Relaxed structures from a DFT study of thiophene adsorbed on bare NiAl(110)

They can include metastable forms and reference structures, such as a clean host or a free molecule. Learned potentials proposed many of the starting structures, and made any amorphous part.

A slab (Al32C4H4Ni32S), relaxed in r2SCAN+rVV10 with the first 32 atoms held:
73
Lattice="11.4299 0 0 -5.7149 8.0822 0 0 0 27" pbc="T T F"
Al 1.429 0 5
Al 4.286 0 5
Al 7.144 0 5
Al 10.001 0 5
Ni 0 2.021 5
Ni 2.857 2.021 5
Ni 5.715 2.021 5
Ni 8.572 2.021 5
Al -1.429 4.041 5
Al 1.429 4.041 5
Al 4.286 4.041 5
Al 7.144 4.041 5
Ni -2.857 6.062 5
Ni 0 6.062 5
Ni 2.857 6.062 5
Ni 5.715 6.062 5
Ni 0 0 7.021
Ni 2.857 0 7.021
Ni 5.715 0 7.021
Ni 8.572 0 7.021
Al -1.429 2.021 7.021
Al 1.429 2.021 7.021
Al 4.286 2.021 7.021
Al 7.144 2.021 7.021
Ni -2.857 4.041 7.021
Ni 0 4.041 7.021
Ni 2.857 4.041 7.021
Ni 5.715 4.041 7.021
Al -4.286 6.062 7.021
Al -1.429 6.062 7.021
Al 1.429 6.062 7.021
Al 4.286 6.062 7.021
Ni -0.006 2.026 9.003
Ni 2.858 2.026 9.044
Ni 5.724 2.027 9.007
Ni 8.57 2.012 9.015
Al -1.437 4.041 9.034
Al 7.153 4.041 9.034
Ni -2.854 6.067 9.02
Ni -0.008 6.056 9.003
Ni 2.856 6.053 9.04
Ni 5.72 6.055 8.998
Al -4.288 8.08 9.032
Al -1.423 8.081 9.033
Al 1.426 8.077 9.034
Al 4.284 8.078 9.033
Al 1.448 4.041 9.084
Al 4.266 4.04 9.083
Ni 2.857 0.004 10.942
Ni -0.04 4.031 10.938
Ni 5.754 4.039 10.936
Ni 0.002 8.078 10.944
Ni 2.857 8.064 10.945
Ni 5.713 8.077 10.942
Ni 8.572 4.039 10.956
Al 1.393 1.983 11.092
Al 4.327 1.983 11.094
Al 7.15 2.006 11.141
Al 9.989 2.007 11.135
Al -4.28 6.066 11.143
Al 1.387 6.08 11.097
Al 4.322 6.079 11.092
Ni 2.858 4.019 11.171
Al -1.429 6.066 11.151
S 2.856 3.959 13.444
H 0.591 3.186 13.942
H 5.143 3.252 13.939
C 1.628 2.94 14.111
C 4.113 2.979 14.112
C 2.174 1.916 14.823
C 3.598 1.938 14.824
H 1.582 1.161 15.323
H 4.213 1.202 15.323

A slab (Al32C4H4Ni32S), relaxed in r2SCAN+rVV10 with the first 32 atoms held:
73
Lattice="11.4299 0 0 -5.7149 8.0822 0 0 0 27" pbc="T T F"
Al 1.429 0 5
Al 4.286 0 5
Al 7.144 0 5
Al 10.001 0 5
Ni 0 2.021 5
Ni 2.857 2.021 5
Ni 5.715 2.021 5
Ni 8.572 2.021 5
Al -1.429 4.041 5
Al 1.429 4.041 5
Al 4.286 4.041 5
Al 7.144 4.041 5
Ni -2.857 6.062 5
Ni 0 6.062 5
Ni 2.857 6.062 5
Ni 5.715 6.062 5
Ni 0 0 7.021
Ni 2.857 0 7.021
Ni 5.715 0 7.021
Ni 8.572 0 7.021
Al -1.429 2.021 7.021
Al 1.429 2.021 7.021
Al 4.286 2.021 7.021
Al 7.144 2.021 7.021
Ni -2.857 4.041 7.021
Ni 0 4.041 7.021
Ni 2.857 4.041 7.021
Ni 5.715 4.041 7.021
Al -4.286 6.062 7.021
Al -1.429 6.062 7.021
Al 1.429 6.062 7.021
Al 4.286 6.062 7.021
Al 1.428 0 9.041
Al 10.001 -0.001 9.041
Ni -0.001 2.019 9.015
Ni 2.859 2.021 9.015
Ni 5.715 2.018 9.021
Ni 8.571 2.021 9.014
Al -1.428 4.04 9.042
Al 1.428 4.04 9.041
Al 4.287 4.042 9.044
Al 7.142 4.042 9.044
Ni -2.856 6.061 9.008
Ni 0 6.057 9.011
Ni 2.856 6.061 9.01
Ni 5.714 6.061 9.016
Al -1.428 8.081 9.041
Al 1.428 8.08 9.042
Ni 2.859 0.002 10.944
Ni 5.714 0.007 10.947
Ni 8.571 0.003 10.945
Ni -2.855 4.042 10.946
Ni 2.854 4.04 10.945
Ni -5.715 8.081 10.949
Ni 0 4.042 10.95
Ni 5.716 4.043 10.957
Al -1.429 2.02 11.138
Al 1.427 2.02 11.136
Al 4.281 2.022 11.149
Al 7.149 2.022 11.147
Al -4.28 6.066 11.133
Al -1.428 6.063 11.137
Al 1.43 6.063 11.137
Al 4.278 6.066 11.133
H 4.056 0.612 14.303
H 6.668 0.276 14.362
C 6.178 1.239 14.393
C 4.772 1.421 14.359
C 4.415 2.744 14.399
H 3.425 3.173 14.378
C 6.859 2.427 14.458
H 7.925 2.587 14.498
S 5.788 3.761 14.476

A slab (Al32C4H4Ni32S), relaxed in r2SCAN+rVV10 with the first 32 atoms held:
73
Lattice="11.4299 0 0 -5.7149 8.0822 0 0 0 27" pbc="T T F"
Al 1.429 0 5
Al 4.286 0 5
Al 7.144 0 5
Al 10.001 0 5
Ni 0 2.021 5
Ni 2.857 2.021 5
Ni 5.715 2.021 5
Ni 8.572 2.021 5
Al -1.429 4.041 5
Al 1.429 4.041 5
Al 4.286 4.041 5
Al 7.144 4.041 5
Ni -2.857 6.062 5
Ni 0 6.062 5
Ni 2.857 6.062 5
Ni 5.715 6.062 5
Ni 0 0 7.021
Ni 2.857 0 7.021
Ni 5.715 0 7.021
Ni 8.572 0 7.021
Al -1.429 2.021 7.021
Al 1.429 2.021 7.021
Al 4.286 2.021 7.021
Al 7.144 2.021 7.021
Ni -2.857 4.041 7.021
Ni 0 4.041 7.021
Ni 2.857 4.041 7.021
Ni 5.715 4.041 7.021
Al -4.286 6.062 7.021
Al -1.429 6.062 7.021
Al 1.429 6.062 7.021
Al 4.286 6.062 7.021
Al 1.429 0.001 9.042
Al 4.287 -0.001 9.042
Al 7.143 -0.001 9.041
Al 10.001 0.001 9.042
Ni 0 2.021 9.014
Ni 2.86 2.021 9.009
Ni 5.715 2.017 9.011
Ni 8.571 2.02 9.011
Al -1.429 4.041 9.041
Al 1.428 4.042 9.042
Al 4.287 4.04 9.041
Al 7.144 4.04 9.041
Ni -2.86 6.062 9.015
Ni 0 6.061 9.015
Ni 2.86 6.062 9.017
Ni 5.714 6.06 9.022
Ni 0 0.004 10.947
Ni 2.859 0.002 10.946
Ni 5.715 0.002 10.949
Ni 8.57 0.001 10.944
Ni -2.86 4.045 10.946
Ni 0 4.042 10.95
Ni 2.86 4.044 10.944
Ni 5.715 4.048 10.944
Al 1.432 2.025 11.132
Al 4.287 2.023 11.139
Al 7.145 2.023 11.136
Al 9.996 2.025 11.133
Al -1.428 6.062 11.135
Al 1.428 6.063 11.139
Al -4.282 6.065 11.151
Al 4.283 6.065 11.158
H 6.295 4.329 14.283
C 6.169 5.396 14.376
S 4.598 6.078 14.406
H -3.238 6.15 14.468
C -4.298 6.366 14.465
C 5.219 7.671 14.537
H 10.259 0.429 14.575
H 1.463 0.492 14.625
C -4.845 7.673 14.558

A slab (Al32C4H4Ni32S), relaxed in rev-vdW-DF2 with the first 32 atoms held:
73
Lattice="11.5225 0 0 -5.7612 8.1476 0 0 0 27.2187" pbc="T T F"
Al 1.441 0 5.04
Al 4.321 0 5.04
Al 7.202 0 5.04
Al 10.082 0 5.04
Ni 0 2.037 5.04
Ni 2.88 2.037 5.04
Ni 5.761 2.037 5.04
Ni 8.641 2.037 5.04
Al -1.441 4.074 5.04
Al 1.441 4.074 5.04
Al 4.321 4.074 5.04
Al 7.202 4.074 5.04
Ni -2.88 6.111 5.04
Ni 0 6.111 5.04
Ni 2.88 6.111 5.04
Ni 5.761 6.111 5.04
Ni 0 0 7.078
Ni 2.88 0 7.078
Ni 5.761 0 7.078
Ni 8.641 0 7.078
Al -1.441 2.037 7.078
Al 1.441 2.037 7.078
Al 4.321 2.037 7.078
Al 7.202 2.037 7.078
Ni -2.88 4.074 7.078
Ni 0 4.074 7.078
Ni 2.88 4.074 7.078
Ni 5.761 4.074 7.078
Al -4.321 6.111 7.078
Al -1.441 6.111 7.078
Al 1.441 6.111 7.078
Al 4.321 6.111 7.078
Ni -0.024 2.031 9.048
Al 4.324 0.017 9.104
Al 7.2 0.004 9.064
Ni 8.658 2.028 9.059
Al -1.448 4.075 9.062
Al 1.421 4.077 9.099
Al 7.23 4.075 9.086
Ni -2.859 6.124 9.053
Ni -0.024 6.119 9.056
Al -4.32 8.146 9.065
Al 4.323 8.133 9.103
Ni 2.904 2.073 9.198
Ni 5.749 2.07 9.174
Ni 2.898 6.08 9.196
Ni 5.747 6.079 9.172
Al 4.306 4.076 9.262
Ni 2.854 0.002 10.991
Ni 5.795 0.011 11.004
Ni 8.614 0.003 10.986
Ni -2.797 4.078 11.006
Ni -0.114 4.072 10.993
Ni -5.725 8.143 11.003
Ni 5.964 4.077 11.099
Al 1.353 1.998 11.15
Al 7.282 2.011 11.19
Al 10.077 2.002 11.246
Ni 2.607 4.074 11.196
Al -4.236 6.138 11.184
Al -1.438 6.15 11.246
Al 1.356 6.158 11.154
Al 4.344 6.197 11.344
Al 4.352 1.956 11.353
C 2.84 3.373 13.191
S 5.392 4.082 13.243
C 2.837 4.782 13.19
C 4.166 2.707 13.257
C 4.161 5.452 13.251
H 1.963 2.824 13.551
H 1.959 5.328 13.552
H 4.307 2.043 14.123
H 4.298 6.124 14.111

A slab (Al32C4H4Ni32S), relaxed in vdW-DF2 with the first 32 atoms held:
73
Lattice="11.7522 0 0 -5.8761 8.3101 0 0 0 27.7614" pbc="T T F"
Al 1.469 0 5.141
Al 4.407 0 5.141
Al 7.346 0 5.141
Al 10.283 0 5.141
Ni 0 2.078 5.141
Ni 2.938 2.078 5.141
Ni 5.876 2.078 5.141
Ni 8.814 2.078 5.141
Al -1.469 4.155 5.141
Al 1.469 4.155 5.141
Al 4.407 4.155 5.141
Al 7.346 4.155 5.141
Ni -2.938 6.233 5.141
Ni 0 6.233 5.141
Ni 2.938 6.233 5.141
Ni 5.876 6.233 5.141
Ni 0 0 7.219
Ni 2.938 0 7.219
Ni 5.876 0 7.219
Ni 8.814 0 7.219
Al -1.469 2.078 7.219
Al 1.469 2.078 7.219
Al 4.407 2.078 7.219
Al 7.346 2.078 7.219
Ni -2.938 4.155 7.219
Ni 0 4.155 7.219
Ni 2.938 4.155 7.219
Ni 5.876 4.155 7.219
Al -4.407 6.233 7.219
Al -1.469 6.233 7.219
Al 1.469 6.233 7.219
Al 4.407 6.233 7.219
Ni -0.016 2.056 9.22
Ni 8.839 2.067 9.224
Al 1.416 4.158 9.239
Ni -2.913 6.247 9.217
Ni -0.017 6.257 9.225
Al 4.408 0.024 9.293
Al 7.343 0.006 9.27
Ni 2.954 2.102 9.327
Al -1.459 4.156 9.259
Al 7.38 4.155 9.269
Ni 2.952 6.212 9.333
Al -4.408 8.307 9.273
Al 4.407 8.289 9.291
Ni 5.849 2.114 9.368
Ni 5.848 6.198 9.372
Al 4.415 4.156 9.47
Ni 2.937 0.023 11.245
Ni 5.875 0.035 11.244
Ni -2.819 4.163 11.23
Ni -0.07 4.156 11.25
Ni 2.641 4.151 11.22
Ni 2.935 8.293 11.24
Ni 5.874 8.28 11.247
Ni 6.149 4.158 11.344
Al 1.374 2.031 11.409
Al 7.447 2.032 11.385
Al -4.303 6.283 11.386
Al 1.376 6.283 11.411
Al 10.287 2.044 11.479
Al -1.458 6.271 11.481
Al 4.379 2.05 11.689
Al 4.367 6.268 11.684
S 5.728 4.166 13.604
C 4.451 2.779 13.666
C 4.437 5.536 13.66
C 3.211 3.475 14.113
C 3.203 4.829 14.108
H 4.804 2.013 14.36
H 2.341 2.892 14.394
H 2.327 5.406 14.385
H 4.777 6.31 14.352
